Relaxed surfaces of C2Ni5Cu10 (P-3m1)

Miller indices refer to the conventional cell with roughly a = 2.5 Å, c = 33.1 Å. A slab's termination, or an adsorbate's site, needn't be the most stable one. Unless it was free, the lattice is the bulk crystal's, which may come from another functional.

A (0001) slab (2 C, 10 Cu and 5 Ni atoms, net moment 0.8 μB), relaxed in r2SCAN with the first 11 atoms held:
17
Lattice="2.5029 0 0 -1.2514 2.1676 0 0 0 45.1566" pbc="T T F"
Cu 0 0 11.408
Cu 1.251 0.723 13.482
Cu 0 1.445 15.558
Cu 0 0 17.635
Cu 1.251 0.723 19.715
Ni 0 1.445 21.759
Ni 0 0 23.732
Ni 1.251 0.723 25.705
Cu 0 1.445 27.749
Cu 0 0 29.828
Cu 1.251 0.723 31.906
C 0.685 1.05 7.337
C -0.558 1.767 7.336
Ni 0 1.445 9.37
Cu -0.003 1.447 33.987
Cu 2.498 0.003 36.064
Ni 1.246 0.726 38.078

A (10-13) slab (10 C, 50 Cu and 25 Ni atoms, net moment 4 μB), relaxed in r2SCAN with the first 37 atoms held:
85
Lattice="2.5029 0 0 1.2514 33.8013 0 0 0 27.0514" pbc="T T F"
Ni 2.503 29.25 11.324
Ni 2.503 14.607 11.399
Ni 1.251 33.766 11.473
Cu 1.251 27.118 11.642
Ni 1.251 12.532 11.728
C 2.503 31.363 11.738
Cu 2.503 10.387 12.044
Cu 2.503 24.943 11.952
Cu 1.251 22.767 12.262
Cu 1.251 8.208 12.353
Cu 2.503 20.59 12.571
Cu 2.503 6.03 12.662
Cu 1.251 18.41 12.88
Cu 1.251 3.854 12.972
Ni 2.503 16.265 13.196
C 2.503 31.236 13.186
Cu 2.503 1.68 13.282
Ni 1.251 14.19 13.526
Ni 1.251 28.833 13.451
Ni 2.503 33.349 13.6
Cu 2.503 26.701 13.769
Ni 2.503 12.115 13.855
C 1.251 30.946 13.865
Cu 1.251 24.526 14.079
Cu 1.251 9.97 14.171
Cu 2.503 22.351 14.389
Cu 2.503 7.791 14.48
Cu 1.251 20.173 14.698
Cu 1.251 5.613 14.789
Cu 2.503 17.993 15.008
Cu 2.503 3.437 15.099
Ni 1.251 15.849 15.323
C 1.251 30.819 15.313
Cu 1.251 1.263 15.409
Ni 2.503 28.416 15.578
Ni 2.503 13.773 15.653
Ni 1.251 32.932 15.727
Ni 2.503 30.218 7.329
Cu 1.251 27.975 7.365
Cu 2.503 25.784 7.658
Cu 1.251 23.598 7.98
Cu 2.503 21.413 8.297
Cu 1.251 19.223 8.622
C 2.503 31.355 8.88
Ni 2.503 17.07 9.042
Ni 1.251 15.002 9.346
Ni 1.251 29.531 9.28
Cu 2.503 27.447 9.501
C 1.251 31.559 9.581
Ni 2.503 12.935 9.662
Cu 1.251 25.317 9.802
Cu 1.251 10.795 9.912
Cu 2.503 23.161 10.115
Cu 2.503 8.634 10.222
Cu 1.251 20.998 10.425
Cu 1.251 6.463 10.534
Cu 2.503 4.286 10.842
Cu 2.503 18.844 10.757
Ni 1.251 16.696 11.094
C 1.251 31.725 11.056
Cu 1.251 2.112 11.152
Cu 1.251 26.269 15.9
Ni 1.251 11.684 15.957
C 2.503 30.457 15.995
Cu 2.503 24.094 16.21
Cu 2.503 9.536 16.294
Cu 1.251 21.917 16.518
Cu 1.251 7.382 16.627
Cu 2.503 19.746 16.829
Cu 2.503 5.22 16.936
Cu 1.251 17.585 17.14
Cu 1.251 3.063 17.249
Ni 2.503 15.446 17.389
C 2.503 30.623 17.471
Cu 2.503 0.933 17.551
Ni 1.251 13.379 17.706
Ni 2.503 32.65 17.771
Ni 2.503 11.311 18.009
C 1.251 30.826 18.172
Cu 1.251 9.157 18.43
Cu 2.503 6.967 18.754
Cu 1.251 4.783 19.072
Cu 2.503 2.597 19.394
Cu 1.251 0.405 19.687
Ni 1.251 31.964 19.723

A (01-11) slab (10 C, 50 Cu and 25 Ni atoms, net moment 3.7 μB), relaxed in r2SCAN with the first 51 atoms held:
85
Lattice="2.5029 0 0 -1.2514 33.2407 0 0 0 28.7248" pbc="T T F"
Cu 0 8.582 11.291
Ni 1.251 18.754 11.35
Cu 0 29.13 11.396
Ni 0 2.414 11.694
Cu 1.251 12.777 11.74
C 0 0.265 11.834
Cu 0 22.916 11.802
Cu 1.251 6.557 12.147
Ni 0 16.832 12.199
Cu 1.251 27.107 12.252
C 1.251 0.159 12.565
Cu 0 10.749 12.597
Cu 1.251 20.888 12.659
Ni 0 31.251 12.705
Cu 0 4.535 13.003
Ni 1.251 14.911 13.049
Cu 0 25.083 13.108
Cu 1.251 8.723 13.453
Ni 0 18.896 13.513
Cu 1.251 29.271 13.559
Ni 1.251 2.555 13.857
Cu 0 12.918 13.903
C 1.251 0.406 13.997
Cu 1.251 23.057 13.965
Cu 0 6.699 14.31
Ni 1.251 16.974 14.362
Cu 0 27.249 14.415
C 0 0.3 14.728
Cu 1.251 10.89 14.76
Cu 0 21.029 14.821
Ni 1.251 31.392 14.868
Cu 1.251 4.676 15.166
Ni 0 15.052 15.212
Cu 1.251 25.224 15.271
Cu 0 8.864 15.616
Ni 1.251 19.037 15.676
Cu 0 29.412 15.722
Ni 0 2.696 16.019
Cu 1.251 13.059 16.066
Cu 0 23.198 16.128
C 0 0.548 16.16
Cu 1.251 6.84 16.473
Ni 0 17.115 16.525
Cu 1.251 27.39 16.578
C 1.251 0.442 16.891
Cu 0 11.032 16.923
Cu 1.251 21.171 16.984
Ni 0 31.534 17.031
Cu 0 4.818 17.329
Ni 1.251 15.193 17.375
Cu 0 25.366 17.434
Cu 0 28.97 7.163
Cu 1.251 26.896 7.896
Ni 0 31.205 8.519
Cu 0 24.862 8.755
Ni 1.251 14.602 8.925
Cu 1.251 29.06 9.217
Cu 0 12.592 9.582
Cu 1.251 22.811 9.629
C 0 32.682 9.782
Cu 0 26.999 10.069
Ni 1.251 16.669 10.159
Cu 1.251 10.596 10.435
C 1.251 33.049 10.422
Cu 0 20.759 10.486
Ni 1.251 31.045 10.612
Ni 0 14.758 10.937
Cu 1.251 24.955 10.925
Cu 1.251 8.993 17.8
Ni 0 19.189 17.788
Ni 1.251 2.902 18.113
Cu 0 13.189 18.239
C 1.251 0.898 18.303
Cu 1.251 23.351 18.29
Ni 1.251 17.278 18.566
Cu 0 6.948 18.656
C 0 1.265 18.943
Cu 1.251 11.137 19.095
Cu 0 21.355 19.143
Cu 1.251 4.887 19.508
Ni 1.251 19.345 19.8
Cu 0 9.085 19.97
Ni 0 2.743 20.206
Cu 1.251 7.051 20.829
Cu 0 4.977 21.562

A (10-11) slab (10 C, 50 Cu and 25 Ni atoms, net moment 4.8 μB), relaxed in r2SCAN with the first 32 atoms held:
85
Lattice="2.5029 0 0 1.2514 33.2407 0 0 0 24.7754" pbc="T T F"
Cu 1.251 22.492 10.434
C 2.503 32.929 10.392
Ni 2.503 14.392 10.629
Cu 1.251 6.086 10.81
Cu 1.251 28.706 10.84
Cu 2.503 20.37 11.019
Cu 1.251 12.306 11.217
Cu 2.503 3.97 11.396
Cu 2.503 26.589 11.426
Ni 1.251 18.283 11.607
Cu 2.503 10.184 11.802
C 2.503 32.987 11.844
Ni 1.251 1.896 11.984
Cu 1.251 24.471 12.012
Ni 2.503 16.267 12.199
Cu 1.251 8.063 12.387
Ni 1.251 30.638 12.415
Cu 2.503 22.35 12.597
C 1.251 32.787 12.555
Ni 1.251 14.251 12.792
Cu 2.503 5.945 12.973
Cu 2.503 28.564 13.003
Cu 1.251 20.228 13.182
Cu 2.503 12.164 13.379
Cu 1.251 3.828 13.559
Cu 1.251 26.448 13.589
Ni 2.503 18.142 13.77
Cu 1.251 10.042 13.965
C 1.251 32.846 14.007
Ni 2.503 1.754 14.147
Cu 2.503 24.329 14.174
Ni 1.251 16.126 14.362
Cu 2.503 4.864 6.911
Cu 2.503 26.934 7.181
Ni 1.251 2.843 7.313
Cu 2.503 10.588 7.509
Ni 1.251 18.506 7.46
Cu 1.251 24.831 7.679
C 1.251 1.122 7.988
Cu 1.251 8.535 7.999
Ni 2.503 16.544 7.979
Cu 2.503 22.717 8.264
C 2.503 0.574 8.445
Ni 1.251 14.58 8.537
Ni 1.251 31.265 8.464
Cu 2.503 6.513 8.595
Cu 2.503 29.034 8.595
Cu 1.251 20.592 8.79
Cu 2.503 12.514 8.99
Cu 1.251 4.425 9.112
Cu 1.251 26.849 9.251
Ni 2.503 18.492 9.479
Ni 2.503 2.338 9.552
Cu 1.251 10.417 9.625
C 1.251 32.967 9.645
Cu 2.503 24.658 9.838
Ni 1.251 16.426 10.085
Cu 2.503 8.274 10.224
Ni 2.503 30.784 10.388
Cu 2.503 7.897 14.573
Cu 1.251 22.175 14.767
C 2.503 32.816 14.75
Ni 2.503 14.085 14.922
Ni 2.503 30.215 14.863
Cu 1.251 5.691 15.152
Cu 2.503 20.043 15.342
Cu 1.251 28.125 15.285
Cu 1.251 11.951 15.531
Cu 2.503 3.508 15.849
Cu 2.503 26.045 15.832
Ni 1.251 17.963 15.909
Ni 1.251 1.227 16.044
C 2.503 31.998 15.973
Cu 2.503 9.839 16.212
Cu 1.251 24.004 16.398
C 1.251 31.448 16.43
Ni 2.503 15.967 16.454
Cu 1.251 7.716 16.73
Ni 1.251 13.985 17.002
Cu 2.503 21.943 16.963
Ni 1.251 29.719 17.085
Cu 2.503 5.617 17.225
Cu 1.251 19.861 17.446
Cu 2.503 27.703 17.497
Cu 2.503 11.945 17.614
